Relaxed point defects in AgMg2AlTe4 (I-42m)

Each is one defect in a periodic cell, named by the atoms that it adds and removes. Nearby atoms may have rearranged, and its site needn't be the most stable one. Unless it was free, the lattice is the bulk crystal's, which may come from another functional.

One interstitial F atom (Ag16Al16FMg32Te64, charge -1), relaxed in r2SCAN+rVV10:
129
Lattice="0 -12.8043 -12.4136 -12.8043 0 -12.4136 12.8043 0 -12.4136" pbc="T T T"
Te 1.524 -11.268 -32.544
Al -0.001 -12.788 -31.046
Ag -3.202 -9.58 -31.002
Ag 3.192 -9.595 -31.013
Te -1.522 -11.277 -29.534
Te 4.87 -11.282 -29.534
Te 1.509 -7.919 -29.531
Mg -3.209 -12.785 -27.923
Mg 3.19 -12.797 -27.93
Mg -0.006 -9.597 -27.923
Mg 6.382 -9.611 -27.908
Mg 3.183 -6.407 -27.904
Te 8.123 -11.103 -26.369
Te 1.684 -4.679 -26.356
Te -4.74 -11.112 -26.33
Te 1.668 -11.124 -26.318
Te -1.696 -8.083 -26.336
Te 4.707 -8.087 -26.295
Ag 6.327 -12.687 -24.923
Ag 0.098 -6.477 -24.91
Ag -6.413 -12.795 -24.817
Ag -0.011 -12.798 -24.805
Al -3.226 -9.585 -24.82
Al 3.184 -9.613 -24.798
Ag 6.397 -6.395 -24.811
Al -3.519 -3.506 -24.393
Te 11.175 -11.101 -23.365
Te -4.777 -8.069 -23.364
Te -1.435 -4.732 -23.36
Te 1.692 -1.618 -23.366
Te -8.086 -11.101 -23.343
Te -1.689 -11.11 -23.332
Te 4.698 -11.124 -23.296
Te 1.672 -8.103 -23.293
Te 8.09 -8.075 -23.339
Te 4.718 -4.71 -23.335
F -4.534 -4.52 -23.081
Mg -3.451 -6.019 -21.978
Mg -6.027 -3.441 -21.981
Mg -9.588 -12.786 -21.735
Mg -3.206 -12.791 -21.723
Mg 9.645 -12.719 -21.712
Mg -6.405 -9.585 -21.72
Mg -0.079 -9.555 -21.666
Mg 6.414 -9.602 -21.728
Mg 3.191 -6.385 -21.726
Mg 0.074 -3.147 -21.711
Te -1.682 -7.78 -20.261
Te 1.502 -11.298 -20.154
Te -4.881 -11.263 -20.116
Te 7.923 -11.259 -20.096
Te -7.932 -7.92 -20.104
Te 4.874 -7.923 -20.132
Te 11.285 -7.917 -20.116
Te 1.533 -4.873 -20.098
Te 7.923 -4.872 -20.12
Te -1.521 -1.507 -20.124
Te 4.875 -1.512 -20.114
Te -4.862 -4.851 -19.889
Ag -3.149 -9.54 -18.663
Al -0.076 -6.425 -18.704
Al -6.396 -12.794 -18.62
Ag 3.179 -9.618 -18.638
Al -6.431 -6.419 -18.555
Al 6.391 -6.399 -18.631
Ag 3.207 -3.195 -18.589
Ag 9.598 -3.195 -18.585
Ag -3.135 -3.124 -18.492
Te 4.857 -11.332 -17.19
Te 1.466 -7.939 -17.191
Te -1.559 -11.295 -17.143
Te -4.893 -7.959 -17.098
Te 7.91 -7.911 -17.118
Te -7.97 -4.881 -17.096
Te -1.496 -4.896 -17.099
Te 4.879 -4.881 -17.118
Te 11.288 -4.866 -17.109
Te -4.904 -1.488 -17.096
Te 1.513 -1.509 -17.127
Te 7.925 -1.502 -17.112
Mg 6.383 -9.653 -15.582
Mg -0.019 -9.62 -15.551
Mg 3.141 -6.41 -15.582
Mg -3.214 -6.405 -15.528
Mg 9.594 -6.378 -15.513
Mg -6.413 -3.205 -15.526
Mg 0.005 -3.195 -15.516
Mg 6.413 -3.194 -15.515
Mg 9.676 -0.079 -15.45
Mg 12.717 -3.123 -15.443
Te 4.629 -8.165 -14.027
Te 1.615 -11.177 -13.922
Te -1.664 -8.065 -13.929
Te 8.01 -4.778 -13.922
Te -4.729 -4.721 -13.915
Te 1.683 -4.722 -13.924
Te -8.079 -1.659 -13.929
Te -1.683 -1.671 -13.917
Te 4.712 -1.677 -13.927
Te 10.925 -1.867 -13.797
Al 3.151 -9.642 -12.451
Ag 6.282 -6.504 -12.53
Ag 12.664 -0.124 -12.544
Al -3.182 -9.592 -12.429
Ag 0.001 -6.388 -12.405
Al -9.604 -3.177 -12.424
Al -3.207 -3.193 -12.422
Al 3.208 -3.208 -12.413
Te 4.721 -4.759 -10.952
Te 1.693 -8.068 -10.934
Te -1.682 -4.71 -10.917
Te -4.729 -1.672 -10.918
Te 1.683 -1.675 -10.923
Te 8.058 -1.422 -10.949
Mg 0.011 -9.575 -9.325
Mg -3.201 -6.396 -9.311
Mg 3.207 -6.39 -9.306
Mg -6.409 -3.193 -9.308
Mg 0.008 -3.193 -9.31
Mg 3.246 -0.071 -9.258
Te 5.022 -1.67 -7.849
Te 1.531 -4.866 -7.697
Te -1.534 -1.526 -7.712
Al 6.374 -0.066 -6.288
Al -0.004 -6.381 -6.204
Ag 3.261 -3.13 -6.249
Al -0.005 0 -6.209
Te 1.5 -1.554 -4.722
Mg 3.173 -0.008 -3.134

One interstitial F atom (Ag16Al16FMg32Te64, atomic moments summing to 0.6 μB), loosely relaxed in r2SCAN+rVV10:
129
Lattice="0 -12.8043 -12.4136 -12.8043 0 -12.4136 12.8043 0 -12.4136" pbc="T T T"
Te 1.521 -11.267 -32.546
Al 0.003 -12.784 -31.035
Ag -3.204 -9.569 -30.984
Ag 3.192 -9.591 -31.026
Te -1.528 -11.277 -29.531
Te 4.862 -11.276 -29.535
Te 1.513 -7.922 -29.537
Mg -3.213 -12.78 -27.911
Mg 3.181 -12.793 -27.931
Mg -0.002 -9.604 -27.928
Mg 6.372 -9.611 -27.901
Mg -3.197 -6.405 -27.932
Mg 3.18 -6.418 -27.899
Te 8.115 -11.101 -26.354
Te -4.75 -11.108 -26.321
Te 1.664 -11.125 -26.311
Te -1.686 -8.082 -26.335
Te 4.708 -8.083 -26.285
Te 1.687 -4.677 -26.349
Ag 6.316 -12.682 -24.915
Ag 0.108 -6.479 -24.917
Ag -6.417 -12.797 -24.811
Ag -0.014 -12.803 -24.802
Al -3.219 -9.591 -24.826
Al 3.179 -9.612 -24.795
Ag 6.395 -6.393 -24.799
Al -3.54 -3.528 -24.318
Te 11.165 -11.102 -23.351
Te -4.774 -8.047 -23.396
Te -1.427 -4.731 -23.353
Te -8.088 -11.099 -23.347
Te -1.695 -11.115 -23.329
Te 4.692 -11.121 -23.286
Te 1.67 -8.099 -23.285
Te 8.084 -8.075 -23.327
Te 4.713 -4.711 -23.323
Te 1.687 -1.625 -23.346
F -4.558 -4.54 -23.04
Mg -3.466 -6.027 -21.944
Mg -6.045 -3.45 -21.945
Mg -9.587 -12.779 -21.727
Mg -3.216 -12.798 -21.725
Mg 9.64 -12.707 -21.681
Mg -6.405 -9.576 -21.735
Mg -0.084 -9.56 -21.668
Mg 6.408 -9.6 -21.717
Mg 3.19 -6.386 -21.713
Mg 6.396 -3.194 -21.716
Mg 0.074 -3.143 -21.674
Te -1.674 -7.773 -20.25
Te -4.88 -11.251 -20.124
Te 1.499 -11.289 -20.148
Te 7.914 -11.249 -20.076
Te -7.929 -7.916 -20.115
Te 4.867 -7.926 -20.117
Te 11.281 -7.919 -20.118
Te 1.539 -4.873 -20.076
Te 7.914 -4.876 -20.11
Te -1.524 -1.502 -20.108
Te 4.869 -1.513 -20.117
Te -4.855 -4.841 -19.854
Ag -3.142 -9.533 -18.662
Al -0.069 -6.422 -18.681
Al -6.412 -12.78 -18.632
Ag 3.175 -9.613 -18.627
Al 6.388 -6.405 -18.621
Ag 3.217 -3.197 -18.571
Ag 9.595 -3.198 -18.587
Al -6.439 -6.424 -18.54
Ag -3.121 -3.11 -18.45
Te 4.839 -11.331 -17.18
Te 1.458 -7.955 -17.176
Te -1.565 -11.293 -17.142
Te -4.89 -7.966 -17.094
Te 7.897 -7.916 -17.1
Te -7.976 -4.877 -17.091
Te -1.489 -4.901 -17.08
Te 4.875 -4.894 -17.105
Te 11.281 -4.879 -17.123
Te -4.914 -1.48 -17.078
Te 1.514 -1.515 -17.123
Te 7.907 -1.507 -17.132
Mg 6.375 -9.667 -15.577
Mg 3.124 -6.413 -15.579
Mg -0.032 -9.621 -15.537
Mg -3.222 -6.404 -15.518
Mg -6.419 -3.206 -15.512
Mg 0.01 -3.193 -15.502
Mg 6.381 -3.18 -15.52
Mg 12.722 -3.154 -15.466
Mg 9.632 -0.074 -15.468
Te 4.621 -8.167 -14.039
Te 1.605 -11.182 -13.913
Te -1.672 -8.068 -13.923
Te -4.737 -4.725 -13.909
Te 1.687 -4.728 -13.915
Te 8.056 -4.728 -13.928
Te -8.089 -1.658 -13.917
Te -1.687 -1.673 -13.914
Te 4.709 -1.668 -13.92
Te 10.954 -1.837 -13.809
Ag 6.292 -6.495 -12.57
Ag 12.678 -0.112 -12.478
Al -3.188 -9.585 -12.413
Al 3.147 -9.639 -12.441
Ag -0.007 -6.386 -12.407
Al -9.603 -3.178 -12.408
Al -3.213 -3.195 -12.422
Al 3.202 -3.204 -12.412
Te 4.74 -4.761 -10.979
Te 1.685 -8.064 -10.939
Te -1.69 -4.717 -10.921
Te -4.737 -1.675 -10.919
Te 1.68 -1.68 -10.918
Te 8.06 -1.417 -10.943
Mg 0.015 -9.571 -9.318
Mg -3.206 -6.392 -9.304
Mg 3.209 -6.392 -9.316
Mg -0.001 -3.201 -9.314
Mg 3.233 -0.069 -9.255
Te 5.019 -1.663 -7.839
Te 1.538 -4.865 -7.706
Te -1.54 -1.529 -7.713
Al 6.37 -0.06 -6.269
Al 0.004 -6.389 -6.215
Ag 3.258 -3.124 -6.243
Al -0.015 -0.001 -6.215
Te 1.497 -1.549 -4.724
Mg 3.17 -0.012 -3.12

One interstitial Cl atom (Ag6Al6ClMg12Te24, charge +3), loosely relaxed in r2SCAN+rVV10:
49
Lattice="3.2011 -9.6032 -6.2068 3.2011 9.6032 -6.2068 9.6032 -3.2011 6.2068" pbc="T T T"
Mg 6.275 -3.371 -9.663
Mg 6.483 3.023 -9.372
Mg 9.604 0.009 -9.258
Te 7.73 -4.795 -7.777
Te 4.867 -1.631 -7.831
Te 5.25 5.172 -7.826
Te 11.259 -1.507 -7.641
Te 7.939 1.501 -7.636
Ag 9.416 -3.1 -6.335
Al 6.425 -0.153 -6.334
Ag 3.187 -9.418 -6.154
Al 6.288 -6.304 -6.179
Al 12.727 0.051 -6.135
Ag 9.496 3.187 -6.05
Te 7.786 -7.839 -4.68
Te 4.752 -4.798 -4.671
Te 10.98 -4.735 -4.676
Te 7.864 -1.53 -4.656
Te 4.815 8.027 -4.685
Te 14.21 -1.504 -4.627
Te 5.113 1.362 -4.562
Te 11.246 1.573 -4.6
Te 7.952 4.978 -4.582
Mg 12.732 -3.272 -3.106
Mg 9.463 0.149 -3.108
Mg 9.442 -6.376 -3.029
Mg 6.322 -3.196 -3.048
Mg 3.122 0.067 -3.007
Mg 6.386 3.364 -2.986
Mg 9.662 6.399 -2.906
Te 10.779 -1.854 -1.648
Te 4.791 -1.521 -1.45
Te 1.583 1.815 -1.537
Te 11.004 -7.976 -1.394
Te 7.899 -4.75 -1.396
Te 7.977 1.714 -1.383
Te 11.15 4.668 -1.204
Te 12.722 1.374 -0.094
Ag 12.749 -6.299 -0.007
Ag 12.746 -1.325 0.011
Al 9.407 -3.251 0.104
Al 9.293 3.353 0.109
Al 3.369 -2.944 0.183
Ag 6.339 0.099 0.192
Te 11.088 -4.637 1.535
Te 7.996 -1.644 1.592
Cl 10.305 2.118 1.878
Mg 9.545 -6.312 3.131
Mg 9.382 0.082 3.208

One interstitial Cl atom (Ag6Al6ClMg12Te24, atomic moments summing to 0.6 μB), relaxed in r2SCAN+rVV10:
49
Lattice="3.2011 -9.6032 -6.2068 3.2011 9.6032 -6.2068 9.6032 -3.2011 6.2068" pbc="T T T"
Mg 6.33 -3.13 -9.289
Te 7.854 -4.837 -7.765
Te 5.001 4.762 -7.766
Te 4.643 -1.597 -7.705
Te 11.323 -1.707 -7.632
Cl 6.781 1.426 -7.201
Al 6.295 -6.347 -6.299
Al 12.796 -0.068 -6.173
Al 6.382 6.312 -6.194
Ag 9.501 -3.262 -6.149
Ag 15.888 -3.217 -6.076
Ag 3.277 3.323 -6.131
Al 5.887 -0.131 -5.963
Te 8.038 -7.978 -5.143
Te 4.775 -4.784 -4.832
Te 7.79 -1.471 -4.763
Te 11.233 1.45 -4.692
Te 7.895 4.777 -4.694
Te 4.88 7.887 -4.711
Te 11.139 -4.94 -4.611
Te 14.34 -1.478 -4.562
Te 4.545 1.473 -4.425
Mg 6.753 -9.848 -3.328
Mg 6.339 -3.21 -3.155
Mg 9.202 -6.441 -3.083
Mg 12.683 -3.173 -3.112
Mg 9.515 -0.036 -3.105
Mg 12.791 3.068 -3.052
Mg 6.299 3.154 -3.095
Mg 9.637 6.273 -3.089
Mg 3.574 -6.582 -3.014
Mg 2.931 -0.076 -2.851
Te 6.293 -7.392 -2.359
Te 10.888 -8.048 -1.546
Te 8.205 -4.389 -1.478
Te 4.662 -1.746 -1.491
Te 11.193 -1.515 -1.454
Te 8.085 1.729 -1.534
Te 1.439 1.732 -1.42
Te 11.153 4.654 -1.44
Ag 6.579 -0.186 -0.248
Ag 12.545 -6.434 -0.029
Al 9.708 -3.004 0.087
Al 9.531 3.242 0.067
Ag 6.736 -6.118 0.166
Te 11.08 1.718 1.53
Te 11.018 -4.731 1.574
Te 8.049 -1.646 1.587
Mg 9.495 0.123 3.145

One interstitial Cl atom (Ag16Al16ClMg32Te64, charge -1), relaxed in r2SCAN+rVV10:
129
Lattice="0 -12.8043 -12.4136 -12.8043 0 -12.4136 12.8043 0 -12.4136" pbc="T T T"
Mg -0.075 -9.653 -34.106
Te 1.52 -11.297 -32.518
Ag -3.209 -9.623 -31.011
Ag 3.138 -9.69 -30.878
Te -1.527 -11.304 -29.53
Te 4.907 -11.332 -29.488
Te 1.492 -7.915 -29.491
Mg -6.379 -9.626 -27.955
Mg -9.624 -12.758 -27.852
Mg -0.008 -9.624 -27.925
Mg 6.413 -9.616 -27.91
Mg -3.167 -6.398 -27.948
Mg 3.203 -6.409 -27.91
Te 8.079 -11.155 -26.31
Te -4.717 -11.134 -26.314
Te 1.675 -11.139 -26.319
Te -1.669 -8.097 -26.34
Te 4.724 -8.097 -26.309
Te 1.66 -4.751 -26.306
Al -3.171 -9.615 -24.815
Al 3.197 -9.62 -24.816
Al 9.606 -9.629 -24.819
Ag -0.021 -6.426 -24.801
Ag 6.403 -6.419 -24.797
Al 3.186 -3.23 -24.812
Al -9.468 -9.467 -24.605
Te -8.087 -11.389 -23.355
Te -4.667 -8.089 -23.367
Te -1.666 -11.157 -23.316
Te 11.096 -11.184 -23.328
Te 4.722 -11.138 -23.312
Te 1.675 -8.098 -23.314
Te 8.09 -8.098 -23.315
Te -1.7 -4.74 -23.326
Te 4.721 -4.741 -23.309
Te 1.631 -1.726 -23.334
Cl -8.066 -8.072 -23.13
Mg -6.594 -9.543 -21.793
Mg -9.525 -6.605 -21.778
Mg -3.211 -12.786 -21.675
Mg -0.009 -9.623 -21.709
Mg 6.406 -9.616 -21.712
Mg -3.227 -6.425 -21.723
Mg 3.198 -6.422 -21.705
Mg 9.612 -6.418 -21.711
Mg -6.412 -3.228 -21.712
Mg -0.027 -3.233 -21.72
Mg 6.399 -3.211 -21.709
Mg 3.159 -0.084 -21.703
Mg -3.226 -0.031 -21.716
Te -4.938 -11.222 -20.165
Te 1.533 -11.287 -20.105
Te 7.917 -11.3 -20.105
Te -1.544 -7.946 -20.119
Te 4.883 -7.94 -20.104
Te 11.267 -7.929 -20.08
Te -4.905 -4.918 -20.093
Te 1.51 -4.897 -20.115
Te 7.935 -4.885 -20.114
Te -1.535 -1.542 -20.112
Te 4.882 -1.549 -20.09
Te -7.944 -7.967 -19.817
Al -6.381 -12.789 -18.646
Ag -3.224 -9.64 -18.615
Ag 3.208 -9.619 -18.586
Al -0.022 -6.426 -18.628
Al 6.409 -6.406 -18.618
Ag -9.622 -3.227 -18.596
Ag -3.218 -3.228 -18.615
Ag 3.183 -3.214 -18.606
Al -6.415 -0.025 -18.612
Al -0.007 -0.015 -18.622
Al -6.392 -6.411 -18.501
Te -1.507 -11.277 -17.115
Te 4.883 -11.312 -17.112
Te -4.83 -7.938 -17.056
Te 1.498 -7.937 -17.134
Te 7.94 -7.919 -17.122
Te -7.92 -4.852 -17.054
Te -1.524 -4.888 -17.12
Te 4.889 -4.872 -17.133
Te 11.317 -4.869 -17.132
Te -4.876 -1.536 -17.114
Te 1.51 -1.534 -17.118
Te 7.944 -1.511 -17.141
Mg 3.171 -6.385 -15.562
Mg 0.058 -9.654 -15.47
Mg -3.176 -6.403 -15.482
Mg -12.783 -3.191 -15.511
Mg -6.379 -3.206 -15.483
Mg -0.006 -3.215 -15.51
Mg 6.408 -3.18 -15.537
Mg -3.212 -0.009 -15.505
Mg 3.19 -0.019 -15.509
Te 4.695 -8.1 -14.073
Te 8.128 -4.681 -13.966
Te -1.688 -8.126 -13.929
Te -4.711 -4.736 -13.875
Te 1.685 -4.714 -13.91
Te -8.108 -1.727 -13.925
Te -1.686 -1.692 -13.909
Te 4.725 -1.671 -13.922
Te 11.16 -1.657 -13.901
Te 1.769 -11.04 -13.823
Ag 6.405 -6.381 -12.584
Ag -0.082 -6.352 -12.475
Ag -6.346 -0.117 -12.469
Ag 0.064 -12.751 -12.443
Al -3.191 -3.208 -12.383
Al 3.203 -3.174 -12.402
Al 9.624 -3.188 -12.425
Ag -0.009 -0.014 -12.402
Ag 6.4 -0.022 -12.385
Te 1.426 -8.089 -10.925
Te -1.676 -4.718 -10.882
Te 4.722 -4.667 -10.939
Te -4.699 -1.697 -10.876
Te 1.659 -1.671 -10.907
Te 8.078 -1.708 -10.908
Mg 0.045 -3.235 -9.268
Mg 3.2 -0.022 -9.295
Te 1.605 -4.943 -7.738
Te -1.499 -1.529 -7.698
Te 4.873 -1.548 -7.691
Al 0.034 -6.39 -6.226
Ag -3.183 -3.203 -6.196
Al 0.015 -0.009 -6.184
Te 1.553 -1.51 -4.684
Mg -3.184 -0.004 -3.104

One interstitial Cl atom (Ag16Al16ClMg32Te64, charge +1), relaxed in r2SCAN+rVV10:
129
Lattice="0 -12.8043 -12.4136 -12.8043 0 -12.4136 12.8043 0 -12.4136" pbc="T T T"
Cl 0.519 -11.177 -31.862
Al 0.034 -6.497 -31.083
Ag -3.168 -9.603 -31.038
Te 1.561 -8.106 -29.663
Te 4.887 -11.35 -29.587
Te -1.838 -11.325 -29.258
Mg 3.154 -12.8 -27.959
Mg 6.42 -9.662 -27.953
Mg -0.041 -9.642 -27.952
Mg 3.204 -6.549 -28.034
Mg 0.012 -3.268 -27.962
Mg -3.212 -6.425 -27.931
Te 4.734 -8.138 -26.355
Te 1.67 -4.875 -26.418
Te 1.646 -11.14 -26.333
Te 8.122 -11.142 -26.324
Te -1.708 -8.118 -26.328
Te -4.961 -11.102 -26.075
Al 3.149 -3.361 -24.898
Ag -0.02 -12.799 -24.79
Ag 6.387 -12.777 -24.839
Al -3.224 -9.586 -24.777
Al 3.191 -9.629 -24.848
Al 9.641 -9.625 -24.807
Ag 6.388 -6.483 -24.82
Ag -0.034 -6.437 -24.803
Te 1.626 -1.79 -23.454
Te -1.693 -11.12 -23.31
Te 4.707 -11.139 -23.332
Te 11.187 -11.121 -23.275
Te -8.07 -10.833 -23.343
Te 1.669 -8.108 -23.344
Te 8.083 -8.129 -23.326
Te -4.672 -7.966 -23.321
Te 4.706 -4.785 -23.338
Te -1.646 -4.694 -23.34
Mg -12.537 -9.721 -21.756
Mg 3.182 -12.796 -21.713
Mg 9.568 -12.778 -21.738
Mg -0.006 -9.595 -21.707
Mg 6.386 -9.629 -21.714
Mg 9.679 -6.541 -21.718
Mg 3.184 -6.446 -21.723
Mg -3.158 -6.314 -21.682
Mg 6.511 -3.425 -21.705
Mg -0.002 -3.202 -21.673
Mg -6.239 -9.456 -21.634
Te -9.949 -10.986 -21.223
Te 11.394 -8.074 -20.183
Te -7.812 -7.717 -20.198
Te -4.876 -11.316 -20.134
Te 1.515 -11.272 -20.104
Te 7.913 -11.287 -20.102
Te -1.548 -7.929 -20.105
Te 4.865 -7.949 -20.108
Te 8.038 -5.02 -20.077
Te 1.501 -4.918 -20.119
Te -4.817 -4.763 -20.088
Te 5.01 -1.771 -20.065
Te -1.607 -1.541 -20.118
Ag -9.295 -9.516 -18.701
Ag -3.228 -9.602 -18.588
Ag 3.182 -9.599 -18.575
Al -0.03 -6.416 -18.603
Al 6.401 -6.447 -18.61
Al -6.335 -6.284 -18.611
Ag 9.643 -3.263 -18.574
Ag -9.604 -3.194 -18.571
Ag 3.105 -3.247 -18.571
Al 6.433 -0.066 -18.648
Al -6.419 -0.012 -18.613
Ag -3.171 -3.17 -18.477
Al -0.4 -0.061 -18.366
Te 1.441 -1.471 -17.167
Te -1.533 -11.281 -17.135
Te 4.864 -11.293 -17.114
Te 7.928 -7.967 -17.115
Te -4.906 -7.921 -17.135
Te 1.51 -7.915 -17.107
Te 11.328 -4.985 -17.143
Te -7.943 -4.879 -17.097
Te -1.52 -4.895 -17.07
Te 4.903 -4.86 -17.142
Te -4.943 -1.532 -17.058
Te 7.967 -1.547 -17.129
Mg 3.166 -6.316 -15.568
Mg -0.015 -9.61 -15.529
Mg 6.378 -9.612 -15.52
Mg -3.234 -6.426 -15.508
Mg -6.435 -3.228 -15.467
Mg 6.413 -3.188 -15.519
Mg -0.039 -3.148 -15.509
Mg -3.479 -0.041 -15.243
Te 4.746 -7.964 -13.987
Te 4.72 -1.641 -13.958
Te 1.687 -11.098 -13.91
Te -1.688 -8.09 -13.923
Te -4.748 -4.76 -13.883
Te 8.105 -4.707 -13.931
Te 1.67 -4.649 -13.942
Te -8.145 -1.708 -13.867
Te -1.733 -1.683 -13.858
Te 11.175 -1.703 -13.939
Al 3.109 -9.382 -12.561
Ag -0.099 -6.279 -12.514
Ag -0.029 -12.768 -12.423
Ag 6.409 -6.347 -12.397
Al -3.218 -3.25 -12.39
Al 9.626 -3.184 -12.432
Al 3.202 -3.143 -12.439
Ag -6.534 -0.15 -12.209
Te 1.616 -7.913 -11.026
Te 8.088 -1.653 -10.959
Te -1.699 -4.732 -10.866
Te 4.739 -4.653 -10.945
Te 1.664 -1.667 -10.911
Te -4.726 -1.745 -10.836
Mg -9.133 -0.619 -9.706
Mg 3.194 -6.321 -9.38
Mg 0.013 -3.209 -9.294
Mg 6.425 -3.155 -9.319
Mg -3.172 -0.03 -9.298
Te 1.533 -4.889 -7.685
Te -1.518 -1.55 -7.682
Te 4.862 -1.528 -7.696
Al -0.005 -0.001 -6.208
Te 1.509 -1.523 -4.694
Mg -3.171 -0.022 -3.102
Mg 3.19 -0.003 -3.102

One interstitial Co atom (Ag6Al6CoMg12Te24, charge +3, atomic moments summing to 3.3 μB), loosely relaxed in r2SCAN+rVV10:
49
Lattice="3.2011 -9.6032 -6.2068 3.2011 9.6032 -6.2068 9.6032 -3.2011 6.2068" pbc="T T T"
Mg 6.407 -3.219 -9.354
Mg 9.472 0.019 -9.32
Te 7.946 -4.908 -7.768
Te 4.884 -1.536 -7.775
Te 11.338 -1.458 -7.79
Te 7.912 1.555 -7.676
Te 4.905 4.873 -7.692
Al 6.397 -6.367 -6.279
Al 6.395 -0.034 -6.255
Ag 9.546 -3.245 -6.223
Ag 15.993 -3.211 -6.185
Ag 3.267 -3.121 -6.184
Ag 3.235 3.228 -6.191
Ag 9.591 3.199 -6.187
Al 12.798 0.017 -6.107
Te 4.88 -4.89 -4.753
Te 11.302 -4.805 -4.751
Te 7.96 -1.515 -4.765
Te 4.861 1.48 -4.771
Te 14.344 -1.516 -4.709
Te 11.249 1.532 -4.691
Te 7.901 4.865 -4.728
Te 4.885 7.907 -4.747
Te 7.947 -7.871 -4.586
Co 9.578 -9.607 -3.293
Mg 6.387 -3.148 -3.17
Mg 6.396 3.134 -3.153
Mg 3.214 -6.393 -3.108
Mg 9.617 -6.185 -3.082
Mg 12.799 -3.161 -3.085
Mg 3.216 -0.056 -3.144
Mg 9.559 0.005 -3.084
Mg 12.798 3.176 -3.074
Mg 9.611 6.247 -3.081
Te 11.051 -8.121 -1.589
Te 7.995 -4.665 -1.46
Te 4.782 -1.634 -1.487
Te 1.733 1.591 -1.452
Te 8.028 1.65 -1.471
Te 11.12 -1.638 -1.443
Te 11.149 4.686 -1.446
Al 3.239 -3.176 -0.038
Al 9.612 -3.218 -0.037
Al 9.565 3.184 -0.006
Ag 6.406 0.004 0.097
Te 11.085 -4.755 1.478
Te 11.119 1.67 1.466
Te 8.095 -1.676 1.64
Mg 9.765 -0.012 3.168

One interstitial Co atom (Ag6Al6CoMg12Te24, charge +1, atomic moments summing to 1.9 μB), loosely relaxed in r2SCAN+rVV10:
49
Lattice="3.2011 -9.6032 -6.2068 3.2011 9.6032 -6.2068 9.6032 -3.2011 6.2068" pbc="T T T"
Mg 6.404 3.206 -9.288
Mg 6.388 -3.098 -9.207
Te 7.877 -4.85 -7.675
Te 4.817 -1.47 -7.661
Te 11.282 -1.477 -7.689
Te 7.94 1.539 -7.696
Te 4.9 4.901 -7.689
Al 6.406 -6.406 -6.154
Ag 9.635 -3.204 -6.241
Ag 15.953 -3.246 -6.169
Al 6.423 0.015 -6.207
Ag 3.285 3.178 -6.214
Ag 3.209 -3.181 -6.128
Te 7.969 -7.911 -4.678
Te 4.889 -4.878 -4.667
Te 11.272 -4.879 -4.702
Te 7.919 -1.561 -4.744
Te 14.333 -1.503 -4.698
Te 4.917 1.526 -4.682
Te 11.294 1.55 -4.698
Te 7.985 4.937 -4.701
Te 4.867 7.92 -4.678
Mg 9.62 -0.048 -3.208
Mg 6.307 3.369 -3.173
Mg 6.398 -9.584 -3.104
Mg 9.599 -6.362 -3.056
Mg 6.405 -3.184 -3.084
Mg 12.794 -3.166 -3.117
Mg 3.223 0.034 -3.08
Mg 12.814 3.204 -3.077
Mg 9.6 6.46 -3.039
Te 8.023 1.689 -1.691
Te 8.081 -4.68 -1.456
Te 4.729 -1.662 -1.483
Te 11.131 -1.622 -1.495
Te 11.098 4.692 -1.487
Te 11.132 -8.024 -1.45
Te 1.696 1.624 -1.405
Al 9.615 -9.574 0.025
Ag 6.41 -6.397 0.005
Al 3.209 -3.179 0.026
Al 9.658 -3.188 0
Ag 6.397 0.02 -0.032
Al 9.579 3.184 0.03
Co 8.952 0.796 0.503
Te 8.17 -1.587 1.533
Te 11.203 1.636 1.549
Te 11.127 -4.688 1.553
Mg 9.693 0.05 3.313

One interstitial Co atom (Ag6Al6CoMg12Te24, charge -1, atomic moments summing to 1.8 μB), loosely relaxed in r2SCAN+rVV10:
49
Lattice="3.2011 -9.6032 -6.2068 3.2011 9.6032 -6.2068 9.6032 -3.2011 6.2068" pbc="T T T"
Mg 6.476 -3.199 -9.282
Mg 9.563 -0.021 -9.335
Mg 6.382 3.197 -9.318
Te 11.318 -1.516 -7.767
Te 7.912 -4.957 -7.696
Te 4.871 -1.538 -7.732
Te 7.891 1.494 -7.703
Te 4.841 4.874 -7.734
Al 6.264 -6.459 -6.276
Ag 9.587 -3.178 -6.329
Ag 3.253 3.118 -6.276
Ag 3.205 -3.155 -6.156
Al 6.385 -0.044 -6.198
Te 7.771 -8.05 -4.886
Te 11.264 1.498 -4.766
Te 7.862 4.85 -4.754
Te 4.853 -4.893 -4.712
Te 7.871 -1.637 -4.749
Te 14.363 -1.534 -4.745
Te 4.794 1.406 -4.715
Te 4.853 7.916 -4.749
Te 11.307 -4.691 -4.642
Co 12.118 -6.952 -3.842
Mg 9.548 -6.583 -3.352
Mg 9.623 -0.123 -3.251
Mg 6.303 3.17 -3.218
Mg 12.685 3.19 -3.067
Mg 9.596 6.27 -3.09
Mg 6.325 -3.224 -3.034
Mg 12.834 -3.082 -3.031
Mg 3.126 -0.084 -3.03
Te 8.038 1.577 -1.839
Te 8.1 -4.845 -1.634
Te 1.509 1.693 -1.62
Te 11.156 -8.019 -1.464
Te 11.05 -1.685 -1.459
Te 4.759 -1.624 -1.421
Te 10.959 4.556 -1.4
Ag 6.387 -6.382 -0.051
Al 3.199 -3.183 -0.061
Ag 12.736 6.308 -0.115
Al 9.633 -9.601 -0.018
Al 9.525 -3.307 -0.041
Al 9.338 2.862 0.052
Ag 7.433 1.03 0.929
Te 7.918 -1.822 1.365
Te 11.048 -4.767 1.524
Te 11.285 1.643 1.541
Mg 9.42 -0.009 2.859
